Relaxed crystal structures

AlGeTe (P-3m1), relaxed in r2SCAN+D4:
{"group": "P-3m1", "cell": {"a": 4.058, "c": 23.913}, "sites": [["Ge", "2c", 0, 0, 0.0512], ["Ge", "2d", "1/3", "2/3", 0.0849], ["Al", "2d", "1/3", "2/3", 0.1875], ["Te", "2d", "1/3", "2/3", 0.7598], ["Te", "2d", "1/3", "2/3", 0.3935], ["Al", "2c", 0, 0, 0.4467]]}

AlGeTe (P-3m1), relaxed in r2SCAN+D4:
{"group": "P-3m1", "cell": {"a": 4.039, "c": 11.993}, "sites": [["Ge", "2d", "1/3", "2/3", 0.0349], ["Al", "2d", "1/3", "2/3", 0.2403], ["Te", "2d", "1/3", "2/3", 0.6535]]}

YGeTe (P-3m1), relaxed in r2SCAN+D4:
{"group": "P-3m1", "cell": {"a": 4.184, "c": 11.478}, "sites": [["Ge", "2d", "1/3", "2/3", 0.0403], ["Y", "2c", 0, 0, 0.205], ["Te", "2d", "1/3", "2/3", 0.646]]}
